Relaxed structures from a DFT study of Si at the (21-31) twin boundary in hcp Ru

They can include metastable forms and reference structures, such as a clean host or a free molecule. Learned potentials proposed many of the starting structures, and made any amorphous part.

A periodic cell (Ru167Si), relaxed in r2SCAN with the first 24 atoms held:
168
Lattice="8.6692 6.1701 0 -6.474 6.1701 0 0 0 24.8674" pbc="T T T"
Ru -2.416 6.273 0.571
Ru 2.632 6.273 0.571
Ru 7.68 6.273 0.571
Ru -1.919 2.56 0.914
Ru 3.129 2.56 0.914
Ru 1.702 8.73 0.914
Ru -0.534 4.715 1.592
Ru 4.514 4.715 1.592
Ru 3.087 10.885 1.592
Ru 0.551 2.303 1.689
Ru -0.875 8.473 1.689
Ru 4.173 8.473 1.689
Ru -2.361 2.955 23.524
Ru 2.687 2.955 23.524
Ru -3.431 5.287 23.465
Ru 1.617 5.287 23.465
Ru 6.665 5.287 23.465
Ru 1.261 9.125 23.524
Ru 0.234 3.251 24.295
Ru -1.192 9.421 24.295
Ru 3.856 9.421 24.295
Ru -5.105 6.892 24.648
Ru -0.057 6.892 24.648
Ru 4.99 6.892 24.648
Ru -3.019 4.414 2.405
Ru 2.029 4.414 2.405
Ru 0.603 10.583 2.405
Ru -4.12 6.793 2.517
Ru 0.93 6.795 2.517
Ru 5.977 6.794 2.515
Ru -0.166 0.364 3.263
Ru -1.591 6.535 3.266
Ru 3.457 6.533 3.265
Ru -1.249 2.76 3.481
Ru 3.798 2.761 3.481
Ru 2.372 8.927 3.482
Ru 1.269 2.468 4.165
Ru -0.158 8.638 4.165
Ru 4.889 8.636 4.166
Ru -4.87 4.872 4.26
Ru 0.178 4.872 4.263
Ru 5.226 4.872 4.264
Ru -2.349 4.583 4.999
Ru 2.698 4.583 5.002
Ru 1.273 10.751 5.001
Ru -3.413 6.981 5.146
Ru 1.635 6.98 5.14
Ru 6.679 6.979 5.14
Ru 0.533 0.52 5.859
Ru -0.892 6.689 5.864
Ru 4.154 6.69 5.867
Ru -0.543 2.944 6.03
Ru -1.972 9.111 6.028
Ru 3.077 9.108 6.028
Ru 1.983 2.629 6.746
Ru 0.561 8.8 6.74
Ru 5.605 8.802 6.74
Ru 0.904 5.049 6.898
Ru 5.947 5.045 6.887
Ru -4.148 5.054 6.891
Ru -1.63 4.772 7.643
Ru 3.427 4.761 7.641
Ru 1.998 10.935 7.635
Ru 2.366 7.149 7.781
Ru -2.672 7.156 7.771
Ru 7.419 7.159 7.762
Ru -5.212 6.864 8.483
Ru -0.17 6.873 8.492
Ru 4.887 6.865 8.485
Ru 0.16 3.097 8.59
Ru -1.251 9.286 8.601
Ru 3.797 9.283 8.608
Ru -2.332 2.818 9.274
Ru 2.721 2.823 9.309
Ru 1.287 8.99 9.289
Ru -3.472 5.215 9.541
Ru 1.595 5.237 9.532
Ru 6.639 5.205 9.549
Ru -0.567 1.122 10.342
Ru -0.951 4.932 10.285
Ru 4.092 4.914 10.287
Ru 2.688 11.076 10.272
Ru -2.009 7.326 10.397
Ru 3.074 7.307 10.364
Si 0.816 3.225 10.944
Ru -4.5 7.068 11.036
Ru 0.558 7.079 11.037
Ru 5.611 7.076 11.043
Ru -0.52 9.407 11.083
Ru 4.553 9.408 11.1
Ru -1.642 2.949 11.837
Ru 3.262 2.97 11.896
Ru 1.944 9.106 11.861
Ru -2.805 5.467 12.219
Ru 2.238 5.479 12.229
Ru 7.287 5.456 12.226
Ru -5.477 6.011 13.019
Ru -0.423 6.029 13.008
Ru 4.632 6.046 13.015
Ru 0.659 3.539 13.264
Ru -0.919 9.743 13.344
Ru 4.138 9.746 13.354
Ru -0.874 1.438 14.01
Ru -2.299 7.606 14.025
Ru 2.748 7.612 14.018
Ru -1.921 3.855 14.085
Ru 3.124 3.884 14.144
Ru 1.663 10.025 14.124
Ru 1.617 1.719 14.836
Ru 0.18 7.907 14.831
Ru 5.236 7.916 14.837
Ru -3.759 5.521 14.943
Ru 1.285 5.517 14.916
Ru 6.334 5.535 14.938
Ru -1.243 5.793 15.685
Ru 3.809 5.809 15.7
Ru 2.379 11.97 15.686
Ru -0.147 3.398 15.868
Ru -1.582 9.575 15.923
Ru 3.459 9.575 15.916
Ru -2.676 3.697 16.578
Ru 2.368 3.697 16.594
Ru 0.937 9.869 16.595
Ru -3.018 7.461 16.684
Ru 2.026 7.461 16.684
Ru 7.079 7.465 16.683
Ru 0.932 1.591 17.424
Ru -0.492 7.749 17.427
Ru 4.554 7.758 17.429
Ru -4.475 5.359 17.567
Ru 0.569 5.355 17.566
Ru 5.62 5.362 17.576
Ru -1.955 5.651 18.286
Ru 3.091 5.652 18.29
Ru 1.666 11.823 18.29
Ru -0.875 3.234 18.445
Ru 4.17 3.229 18.458
Ru 2.743 9.4 18.456
Ru -3.408 3.545 19.163
Ru 1.636 3.543 19.166
Ru 0.212 9.713 19.168
Ru -3.754 7.296 19.315
Ru 1.294 7.296 19.314
Ru 6.343 7.299 19.312
Ru 0.192 1.413 20.063
Ru -1.234 7.582 20.066
Ru 3.814 7.583 20.066
Ru -5.228 5.19 20.192
Ru -0.179 5.189 20.189
Ru 4.868 5.191 20.193
Ru -2.697 5.485 20.91
Ru 2.351 5.486 20.912
Ru 7.398 5.487 20.911
Ru -1.61 3.069 21.029
Ru 3.438 3.069 21.032
Ru 2.011 9.239 21.032
Ru 0.886 3.367 21.717
Ru -0.54 9.537 21.717
Ru 4.509 9.537 21.715
Ru -4.452 7.158 21.966
Ru 0.595 7.157 21.967
Ru 5.644 7.158 21.967
Ru -0.496 1.275 22.696
Ru -1.922 7.444 22.697
Ru 3.126 7.444 22.698
Ru -0.886 5.058 22.794
Ru 4.162 5.058 22.796
Ru 2.736 11.227 22.794

A periodic cell (Ru167Si), relaxed in r2SCAN with the first 24 atoms held:
168
Lattice="8.6692 6.1701 0 -6.474 6.1701 0 0 0 24.8674" pbc="T T T"
Ru -2.416 6.273 0.571
Ru 2.632 6.273 0.571
Ru 7.68 6.273 0.571
Ru -1.919 2.56 0.914
Ru 3.129 2.56 0.914
Ru 1.702 8.73 0.914
Ru -0.534 4.715 1.592
Ru 4.514 4.715 1.592
Ru 3.087 10.885 1.592
Ru 0.551 2.303 1.689
Ru -0.875 8.473 1.689
Ru 4.173 8.473 1.689
Ru -2.361 2.955 23.524
Ru 2.687 2.955 23.524
Ru -3.431 5.287 23.465
Ru 1.617 5.287 23.465
Ru 6.665 5.287 23.465
Ru 1.261 9.125 23.524
Ru 0.234 3.251 24.295
Ru -1.192 9.421 24.295
Ru 3.856 9.421 24.295
Ru -5.105 6.892 24.648
Ru -0.057 6.892 24.648
Ru 4.99 6.892 24.648
Ru -3.016 4.412 2.407
Ru 2.031 4.411 2.408
Ru 0.605 10.582 2.405
Ru -4.116 6.793 2.517
Ru 0.931 6.794 2.515
Ru 5.98 6.793 2.516
Ru -0.161 0.363 3.266
Ru -1.587 6.531 3.267
Ru 3.461 6.531 3.267
Ru -1.245 2.758 3.482
Ru 3.803 2.757 3.482
Ru 2.377 8.928 3.481
Ru 1.274 2.465 4.169
Ru -0.152 8.634 4.166
Ru 4.897 8.634 4.165
Ru -4.863 4.869 4.264
Ru 0.185 4.869 4.268
Ru 5.233 4.868 4.264
Ru -2.34 4.578 5.002
Ru 2.708 4.579 5.001
Ru 1.281 10.749 5.001
Ru -3.407 6.977 5.146
Ru 1.641 6.975 5.146
Ru 6.69 6.976 5.145
Ru 0.542 0.516 5.868
Ru -0.886 6.686 5.866
Ru 4.163 6.684 5.864
Ru -0.531 2.936 6.04
Ru -1.962 9.107 6.03
Ru 3.087 9.105 6.026
Ru 0.568 8.794 6.741
Ru 5.62 8.794 6.744
Ru 1.992 2.625 6.751
Ru -4.135 5.048 6.89
Ru 0.91 5.044 6.89
Ru 5.958 5.043 6.889
Ru -1.611 4.759 7.642
Ru 3.431 4.756 7.647
Ru 2.011 10.928 7.636
Ru 2.383 7.148 7.767
Ru -2.664 7.155 7.773
Ru 7.431 7.152 7.773
Ru -5.203 6.866 8.495
Ru -0.147 6.855 8.495
Ru 4.9 6.859 8.485
Ru 0.191 3.108 8.634
Ru -1.242 9.276 8.607
Ru 3.809 9.276 8.6
Ru -2.311 2.81 9.288
Ru 2.727 2.815 9.31
Ru 1.317 8.975 9.285
Ru -3.447 5.194 9.534
Ru 6.656 5.19 9.54
Ru 1.6 5.175 9.566
Ru -0.939 4.916 10.271
Ru 4.122 4.901 10.273
Ru 2.693 11.078 10.269
Ru -0.549 1.122 10.379
Ru -1.972 7.295 10.372
Ru 3.084 7.278 10.367
Ru -4.482 7.086 11.043
Ru 0.573 7.064 11.035
Ru 5.626 7.063 11.04
Ru -0.485 9.39 11.093
Ru 4.557 9.401 11.075
Ru 0.893 3.262 11.201
Ru -1.666 2.938 11.904
Ru 3.396 2.935 11.857
Ru 1.979 9.09 11.856
Ru 7.291 5.432 12.206
Ru -2.846 5.458 12.216
Ru 2.233 5.474 12.206
Ru -5.494 6.015 12.999
Ru -0.451 5.973 13.012
Ru 4.611 6.061 13.003
Ru -0.922 9.778 13.346
Ru 4.111 9.76 13.348
Si 0.546 3.698 13.508
Ru -0.913 1.419 13.987
Ru -2.301 7.615 14.004
Ru 2.731 7.608 14.011
Ru -1.977 3.883 14.093
Ru 3.092 3.851 14.12
Ru 1.645 10.024 14.118
Ru 1.612 1.752 14.771
Ru 0.169 7.916 14.822
Ru 5.203 7.926 14.841
Ru -3.786 5.545 14.939
Ru 6.332 5.562 14.932
Ru 1.277 5.547 14.983
Ru -1.26 5.804 15.681
Ru 3.802 5.806 15.691
Ru 2.363 11.974 15.685
Ru -0.163 3.42 15.89
Ru -1.596 9.578 15.91
Ru 3.445 9.585 15.914
Ru -2.694 3.706 16.582
Ru 2.361 3.705 16.594
Ru 0.925 9.877 16.59
Ru -3.03 7.466 16.674
Ru 2.016 7.47 16.683
Ru 7.067 7.473 16.673
Ru 0.919 1.593 17.408
Ru -0.515 7.765 17.421
Ru 4.541 7.764 17.428
Ru -4.489 5.366 17.563
Ru 0.556 5.362 17.564
Ru 5.608 5.367 17.572
Ru -1.966 5.658 18.29
Ru 3.081 5.657 18.288
Ru 1.655 11.83 18.285
Ru -0.887 3.238 18.445
Ru 4.159 3.239 18.452
Ru 2.732 9.408 18.454
Ru -3.419 3.551 19.162
Ru 1.628 3.55 19.163
Ru 0.201 9.72 19.165
Ru -3.763 7.301 19.309
Ru 1.285 7.304 19.314
Ru 6.333 7.305 19.31
Ru 0.186 1.42 20.058
Ru -1.242 7.588 20.063
Ru 3.806 7.587 20.064
Ru -5.234 5.197 20.191
Ru -0.188 5.195 20.193
Ru 4.86 5.195 20.19
Ru -2.704 5.491 20.908
Ru 2.344 5.491 20.91
Ru 7.392 5.49 20.909
Ru -1.615 3.074 21.025
Ru 3.432 3.074 21.03
Ru 2.005 9.242 21.029
Ru 0.883 3.368 21.714
Ru -0.544 9.541 21.715
Ru 4.504 9.541 21.715
Ru -4.456 7.16 21.962
Ru 0.591 7.16 21.966
Ru 5.64 7.16 21.966
Ru -0.498 1.277 22.693
Ru -1.926 7.446 22.696
Ru 3.123 7.446 22.696
Ru -0.888 5.059 22.793
Ru 4.16 5.06 22.794
Ru 2.734 11.23 22.793

A periodic cell (Ru167Si), relaxed in r2SCAN with the first 24 atoms held:
168
Lattice="8.6692 6.1701 0 -6.474 6.1701 0 0 0 24.8674" pbc="T T T"
Ru -2.416 6.273 0.571
Ru 2.632 6.273 0.571
Ru 7.68 6.273 0.571
Ru -1.919 2.56 0.914
Ru 3.129 2.56 0.914
Ru 1.702 8.73 0.914
Ru -0.534 4.715 1.592
Ru 4.514 4.715 1.592
Ru 3.087 10.885 1.592
Ru 0.551 2.303 1.689
Ru -0.875 8.473 1.689
Ru 4.173 8.473 1.689
Ru -2.361 2.955 23.524
Ru 2.687 2.955 23.524
Ru -3.431 5.287 23.465
Ru 1.617 5.287 23.465
Ru 6.665 5.287 23.465
Ru 1.261 9.125 23.524
Ru 0.234 3.251 24.295
Ru -1.192 9.421 24.295
Ru 3.856 9.421 24.295
Ru -5.105 6.892 24.648
Ru -0.057 6.892 24.648
Ru 4.99 6.892 24.648
Ru -3.014 4.406 2.406
Ru 2.034 4.406 2.407
Ru 0.609 10.577 2.408
Ru -4.112 6.787 2.514
Ru 0.937 6.789 2.515
Ru 5.984 6.789 2.517
Ru -0.154 0.355 3.267
Ru -1.581 6.524 3.265
Ru 3.468 6.523 3.267
Ru -1.239 2.748 3.482
Ru 3.809 2.747 3.482
Ru 2.384 8.916 3.482
Ru 1.282 2.452 4.162
Ru -0.143 8.622 4.166
Ru 4.905 8.621 4.166
Ru -4.855 4.857 4.261
Ru 0.193 4.857 4.264
Ru 5.241 4.856 4.262
Ru -2.328 4.564 5.002
Ru 2.72 4.566 5
Ru 1.291 10.733 5
Ru -3.396 6.96 5.14
Ru 1.652 6.961 5.143
Ru 6.702 6.96 5.146
Ru 0.557 0.494 5.877
Ru -0.872 6.67 5.864
Ru 4.175 6.667 5.864
Ru -0.521 2.915 6.026
Ru -1.947 9.088 6.027
Ru 3.1 9.087 6.03
Ru 2.01 2.602 6.74
Ru 0.584 8.771 6.742
Ru 5.633 8.77 6.744
Ru -4.116 5.016 6.89
Ru 0.924 5.023 6.888
Ru 5.975 5.021 6.888
Ru -1.587 4.732 7.636
Ru 2.029 10.906 7.642
Ru 3.453 4.728 7.653
Ru -2.645 7.128 7.76
Ru 2.4 7.126 7.769
Ru 7.442 7.12 7.771
Ru -5.18 6.842 8.459
Ru -0.129 6.827 8.483
Ru 4.915 6.826 8.488
Ru 0.21 3.089 8.604
Ru -1.216 9.245 8.609
Ru 3.83 9.249 8.611
Ru -2.287 2.777 9.296
Ru 2.753 2.78 9.268
Ru 1.341 8.963 9.3
Ru -3.405 5.147 9.538
Ru 1.615 5.146 9.549
Ru 6.663 5.154 9.536
Ru -0.925 4.875 10.302
Ru 4.118 4.859 10.299
Ru 2.706 11.036 10.288
Ru -0.494 1.084 10.421
Ru -1.936 7.256 10.355
Ru 3.104 7.26 10.37
Si -4.434 7.035 10.9
Ru 0.598 7.039 11.028
Ru 5.647 7.038 11.025
Ru 0.942 3.157 11.101
Ru -0.48 9.361 11.106
Ru 4.581 9.358 11.098
Ru 3.365 2.842 11.877
Ru -1.65 2.902 11.867
Ru 1.974 9.07 11.866
Ru 2.251 5.44 12.205
Ru 7.277 5.428 12.2
Ru -2.881 5.479 12.223
Ru -5.513 6.131 12.904
Ru -0.49 6.107 12.989
Ru 4.582 6.089 12.996
Ru 0.466 3.676 13.348
Ru -0.97 9.813 13.339
Ru 4.088 9.841 13.343
Ru -0.909 1.495 14.021
Ru 2.718 7.65 14.027
Ru -2.002 3.906 14.11
Ru 3.051 3.895 14.121
Ru -2.317 7.66 14.067
Ru 1.625 10.067 14.11
Ru 1.581 1.798 14.829
Ru 0.161 7.968 14.83
Ru 5.199 7.959 14.826
Ru -3.802 5.59 14.912
Ru 1.246 5.59 14.941
Ru 6.3 5.581 14.94
Ru -1.282 5.834 15.7
Ru 3.769 5.834 15.695
Ru 2.35 12.014 15.67
Ru -0.197 3.439 15.898
Ru -1.618 9.61 15.907
Ru 3.431 9.61 15.898
Ru -2.714 3.737 16.581
Ru 2.332 3.735 16.586
Ru 0.909 9.907 16.588
Ru -3.051 7.498 16.696
Ru 2.001 7.503 16.691
Ru 7.047 7.499 16.685
Ru 0.901 1.62 17.422
Ru -0.523 7.789 17.423
Ru 4.524 7.79 17.422
Ru -4.507 5.393 17.568
Ru 0.54 5.392 17.571
Ru 5.592 5.394 17.571
Ru -1.982 5.679 18.289
Ru 3.069 5.679 18.288
Ru 1.645 11.85 18.281
Ru -0.902 3.259 18.453
Ru 4.146 3.26 18.453
Ru 2.72 9.43 18.453
Ru -3.432 3.568 19.165
Ru 1.615 3.568 19.165
Ru 0.19 9.74 19.164
Ru -3.775 7.32 19.316
Ru 1.274 7.32 19.314
Ru 6.322 7.321 19.312
Ru 0.175 1.432 20.063
Ru -1.252 7.602 20.064
Ru 3.797 7.602 20.064
Ru -5.244 5.21 20.189
Ru -0.196 5.209 20.192
Ru 4.852 5.209 20.193
Ru -2.711 5.501 20.911
Ru 2.337 5.501 20.91
Ru 7.385 5.501 20.91
Ru -1.623 3.086 21.03
Ru 3.425 3.085 21.031
Ru 1.999 9.256 21.03
Ru 0.877 3.379 21.716
Ru -0.548 9.549 21.715
Ru 4.499 9.548 21.715
Ru -4.462 7.167 21.967
Ru 0.587 7.167 21.966
Ru 5.634 7.167 21.967
Ru -0.502 1.282 22.694
Ru -1.928 7.451 22.695
Ru 3.119 7.451 22.694
Ru -0.89 5.064 22.795
Ru 4.158 5.065 22.794
Ru 2.732 11.234 22.795

A periodic cell (Ru168Si), relaxed in r2SCAN with the first 24 atoms held:
169
Lattice="8.6692 6.1701 0 -6.474 6.1701 0 0 0 24.8674" pbc="T T T"
Ru -2.416 6.273 0.571
Ru 2.632 6.273 0.571
Ru 7.68 6.273 0.571
Ru -1.919 2.56 0.914
Ru 3.129 2.56 0.914
Ru 1.702 8.73 0.914
Ru -0.534 4.715 1.592
Ru 4.514 4.715 1.592
Ru 3.087 10.885 1.592
Ru 0.551 2.303 1.689
Ru -0.875 8.473 1.689
Ru 4.173 8.473 1.689
Ru -2.361 2.955 23.524
Ru 2.687 2.955 23.524
Ru -3.431 5.287 23.465
Ru 1.617 5.287 23.465
Ru 6.665 5.287 23.465
Ru 1.261 9.125 23.524
Ru 0.234 3.251 24.295
Ru -1.192 9.421 24.295
Ru 3.856 9.421 24.295
Ru -5.105 6.892 24.648
Ru -0.057 6.892 24.648
Ru 4.99 6.892 24.648
Ru -3.013 4.413 2.393
Ru 2.035 4.414 2.394
Ru 0.607 10.583 2.394
Ru -4.112 6.792 2.502
Ru 0.937 6.794 2.504
Ru 5.983 6.793 2.503
Ru -0.155 0.362 3.247
Ru -1.579 6.532 3.251
Ru 3.469 6.533 3.253
Ru -1.236 2.761 3.469
Ru 3.813 2.761 3.468
Ru 2.385 8.931 3.47
Ru 1.289 2.467 4.146
Ru -0.138 8.635 4.149
Ru -4.852 4.87 4.241
Ru 0.196 4.87 4.246
Ru 5.246 4.871 4.247
Ru 4.908 8.636 4.15
Ru -2.326 4.583 4.978
Ru 2.723 4.583 4.976
Ru 1.297 10.752 4.982
Ru -3.391 6.979 5.122
Ru 1.658 6.978 5.126
Ru 6.705 6.979 5.124
Ru 0.56 0.518 5.832
Ru -0.866 6.69 5.841
Ru 4.183 6.691 5.843
Ru -0.517 2.94 6
Ru -1.941 9.112 6.003
Ru 3.108 9.109 6.008
Ru 2.014 2.633 6.709
Ru 0.59 8.799 6.716
Ru 5.64 8.8 6.718
Ru -4.113 5.043 6.856
Ru 0.941 5.05 6.862
Ru 5.984 5.051 6.867
Ru -1.579 4.759 7.601
Ru 3.467 4.767 7.6
Ru 2.037 10.936 7.602
Ru -2.638 7.159 7.727
Ru 2.412 7.16 7.739
Ru 7.453 7.16 7.735
Ru -5.186 6.857 8.414
Ru -0.116 6.871 8.45
Ru 4.929 6.871 8.461
Ru 0.216 3.111 8.588
Ru -1.204 9.284 8.578
Ru 3.839 9.283 8.59
Ru -2.282 2.807 9.271
Ru 2.772 2.823 9.255
Ru 1.347 8.986 9.255
Ru -3.384 5.162 9.467
Ru 1.636 5.207 9.495
Ru 6.697 5.211 9.511
Ru -0.895 4.917 10.235
Ru 4.16 4.948 10.204
Ru -0.52 1.131 10.336
Ru -1.909 7.29 10.29
Ru 3.108 7.305 10.341
Ru 2.735 11.103 10.272
Ru -4.425 7.03 10.852
Ru 0.966 3.289 11.046
Ru 0.599 7.083 11.019
Ru 5.64 7.076 11.03
Ru -0.415 9.434 11.057
Ru 4.596 9.418 11.081
Ru 3.571 2.987 11.759
Ru 2.014 9.11 11.845
Ru -1.613 2.96 11.85
Ru 7.249 5.44 12.21
Ru -2.815 5.464 12.196
Ru 2.238 5.455 12.199
Si 1.885 1.888 12.867
Ru -5.536 5.886 13.003
Ru -0.457 6.124 12.979
Ru 4.603 6.052 13.004
Ru 0.407 3.698 13.426
Ru 4.139 9.704 13.368
Ru -0.937 9.757 13.363
Ru -0.943 1.452 14.02
Ru 2.707 7.604 14.046
Ru -2.027 3.853 14.14
Ru 3.062 3.88 14.119
Ru -2.348 7.612 14.088
Ru 1.629 10.007 14.126
Ru 0.145 7.924 14.866
Ru 5.197 7.898 14.864
Ru 1.517 1.72 15.041
Ru -3.796 5.498 14.998
Ru 6.289 5.523 14.96
Ru 1.241 5.56 14.969
Ru -1.298 5.799 15.727
Ru 3.757 5.791 15.715
Ru 2.322 11.953 15.698
Ru -1.635 9.57 15.928
Ru 3.417 9.568 15.935
Ru -0.223 3.402 15.955
Ru -2.732 3.696 16.628
Ru 2.316 3.691 16.613
Ru 0.895 9.862 16.615
Ru 1.992 7.464 16.718
Ru 7.039 7.461 16.724
Ru -3.052 7.455 16.75
Ru -0.53 7.757 17.45
Ru 4.517 7.751 17.449
Ru 0.876 1.588 17.538
Ru -4.525 5.359 17.598
Ru 0.535 5.359 17.591
Ru 5.581 5.357 17.591
Ru -1.987 5.65 18.317
Ru 3.062 5.654 18.316
Ru 1.625 11.812 18.315
Ru -0.921 3.24 18.495
Ru 4.137 3.234 18.473
Ru 2.71 9.401 18.473
Ru -3.444 3.543 19.187
Ru 1.607 3.543 19.192
Ru 0.181 9.714 19.183
Ru 1.268 7.296 19.334
Ru 6.314 7.296 19.333
Ru -3.775 7.297 19.357
Ru 0.166 1.411 20.094
Ru -1.256 7.582 20.084
Ru 3.79 7.58 20.082
Ru -5.25 5.188 20.214
Ru -0.201 5.192 20.213
Ru 4.845 5.191 20.211
Ru -2.715 5.483 20.929
Ru 2.335 5.487 20.929
Ru 7.379 5.485 20.929
Ru -1.63 3.067 21.049
Ru 3.422 3.071 21.046
Ru 1.993 9.238 21.043
Ru 0.872 3.367 21.734
Ru -0.554 9.537 21.729
Ru 4.49 9.536 21.732
Ru -4.467 7.157 21.985
Ru 0.582 7.159 21.98
Ru 5.629 7.158 21.982
Ru -0.509 1.271 22.722
Ru -1.932 7.443 22.71
Ru 3.115 7.443 22.709
Ru -0.891 5.059 22.808
Ru 4.155 5.059 22.809
Ru 2.729 11.228 22.809

A periodic cell (Ru167Si), relaxed in r2SCAN with the first 24 atoms held:
168
Lattice="8.6692 6.1701 0 -6.474 6.1701 0 0 0 24.8674" pbc="T T T"
Ru -2.416 6.273 0.571
Ru 2.632 6.273 0.571
Ru 7.68 6.273 0.571
Ru -1.919 2.56 0.914
Ru 3.129 2.56 0.914
Ru 1.702 8.73 0.914
Ru -0.534 4.715 1.592
Ru 4.514 4.715 1.592
Ru 3.087 10.885 1.592
Ru 0.551 2.303 1.689
Ru -0.875 8.473 1.689
Ru 4.173 8.473 1.689
Ru -2.361 2.955 23.524
Ru 2.687 2.955 23.524
Ru -3.431 5.287 23.465
Ru 1.617 5.287 23.465
Ru 6.665 5.287 23.465
Ru 1.261 9.125 23.524
Ru 0.234 3.251 24.295
Ru -1.192 9.421 24.295
Ru 3.856 9.421 24.295
Ru -5.105 6.892 24.648
Ru -0.057 6.892 24.648
Ru 4.99 6.892 24.648
Ru -3.016 4.409 2.404
Ru 2.032 4.409 2.405
Ru 0.605 10.578 2.405
Ru -4.116 6.791 2.514
Ru 0.933 6.791 2.514
Ru 5.98 6.791 2.514
Ru -0.159 0.357 3.264
Ru -1.586 6.529 3.264
Ru 3.462 6.528 3.264
Ru -1.244 2.752 3.479
Ru 3.804 2.753 3.48
Ru 2.377 8.922 3.48
Ru 1.276 2.458 4.162
Ru -0.15 8.628 4.165
Ru 4.898 8.629 4.163
Ru -4.862 4.862 4.26
Ru 0.185 4.863 4.261
Ru 5.233 4.863 4.262
Ru -2.34 4.572 4.995
Ru 2.709 4.573 4.998
Ru 1.282 10.742 4.999
Ru -3.404 6.968 5.139
Ru 1.644 6.969 5.142
Ru 6.691 6.968 5.139
Ru 0.544 0.506 5.86
Ru -0.882 6.676 5.864
Ru 4.165 6.679 5.862
Ru -0.533 2.928 6.023
Ru -1.958 9.097 6.026
Ru 3.089 9.097 6.026
Ru 1.998 2.614 6.736
Ru 0.571 8.785 6.74
Ru 5.619 8.784 6.738
Ru -4.134 5.032 6.886
Ru 0.915 5.033 6.887
Ru 5.962 5.033 6.885
Ru -1.606 4.747 7.64
Ru 3.439 4.75 7.638
Ru 2.011 10.913 7.641
Ru -2.663 7.143 7.764
Ru 2.383 7.142 7.768
Ru 7.432 7.138 7.761
Ru -5.192 6.845 8.479
Ru -0.144 6.841 8.493
Ru 4.899 6.845 8.484
Ru 0.19 3.089 8.594
Ru -1.233 9.266 8.602
Ru 3.81 9.262 8.602
Ru -2.311 2.791 9.281
Ru 2.736 2.803 9.28
Ru 1.315 8.958 9.302
Ru -3.442 5.176 9.537
Ru 1.604 5.183 9.538
Ru 6.652 5.174 9.538
Ru -0.918 4.899 10.239
Ru 4.117 4.897 10.277
Ru -1.97 7.285 10.34
Ru 2.693 11.057 10.27
Ru -0.535 1.108 10.355
Ru 3.076 7.281 10.377
Ru -4.47 7.049 11.036
Ru 5.631 7.06 11.031
Ru 0.938 3.209 11.084
Ru 0.547 7.02 11.085
Ru -0.503 9.379 11.09
Ru 4.558 9.387 11.094
Ru -1.653 2.92 11.86
Ru 3.38 2.907 11.868
Ru 1.95 9.082 11.879
Ru -2.731 5.45 12.213
Ru 2.267 5.445 12.199
Ru 7.305 5.454 12.211
Ru -5.482 6.08 12.995
Ru 4.622 6.071 13.004
Si -0.498 5.961 13.095
Ru -0.921 9.795 13.346
Ru 4.133 9.792 13.343
Ru 0.533 3.58 13.36
Ru -0.883 1.456 14.03
Ru -2.309 7.629 14.018
Ru 2.745 7.637 14.029
Ru -1.957 3.865 14.125
Ru 3.089 3.875 14.118
Ru 1.664 10.049 14.122
Ru 1.6 1.757 14.835
Ru 0.181 7.937 14.817
Ru 5.226 7.939 14.832
Ru 1.29 5.536 14.935
Ru -3.774 5.554 14.941
Ru 6.319 5.554 14.952
Ru -1.261 5.809 15.718
Ru 3.795 5.82 15.697
Ru 2.369 11.984 15.702
Ru -0.168 3.417 15.92
Ru -1.599 9.595 15.908
Ru 3.454 9.589 15.912
Ru -2.691 3.716 16.597
Ru 2.358 3.719 16.593
Ru 0.925 9.866 16.583
Ru -3.036 7.487 16.69
Ru 2.029 7.477 16.694
Ru 7.068 7.479 16.695
Ru 0.921 1.601 17.432
Ru -0.497 7.765 17.419
Ru 4.544 7.768 17.43
Ru -4.486 5.374 17.572
Ru 0.566 5.371 17.577
Ru 5.612 5.371 17.573
Ru -1.96 5.667 18.283
Ru 3.086 5.663 18.293
Ru 1.659 11.831 18.29
Ru -0.884 3.243 18.46
Ru 4.166 3.241 18.456
Ru 2.736 9.412 18.455
Ru -3.417 3.555 19.171
Ru 1.634 3.554 19.169
Ru 0.207 9.724 19.17
Ru -3.759 7.306 19.314
Ru 1.288 7.306 19.317
Ru 6.337 7.304 19.318
Ru 0.188 1.42 20.069
Ru -1.238 7.592 20.064
Ru 3.81 7.591 20.067
Ru -5.233 5.198 20.193
Ru -0.184 5.198 20.193
Ru 4.864 5.197 20.196
Ru -2.701 5.492 20.913
Ru 2.348 5.492 20.913
Ru 7.395 5.491 20.912
Ru -1.614 3.077 21.035
Ru 3.436 3.075 21.033
Ru 2.009 9.245 21.033
Ru 0.885 3.371 21.717
Ru -0.541 9.541 21.717
Ru 4.506 9.543 21.717
Ru -4.454 7.162 21.969
Ru 0.593 7.161 21.968
Ru 5.641 7.162 21.968
Ru -0.498 1.278 22.696
Ru -1.924 7.447 22.697
Ru 3.124 7.447 22.698
Ru -0.887 5.06 22.795
Ru 4.161 5.06 22.796
Ru 2.735 11.231 22.796
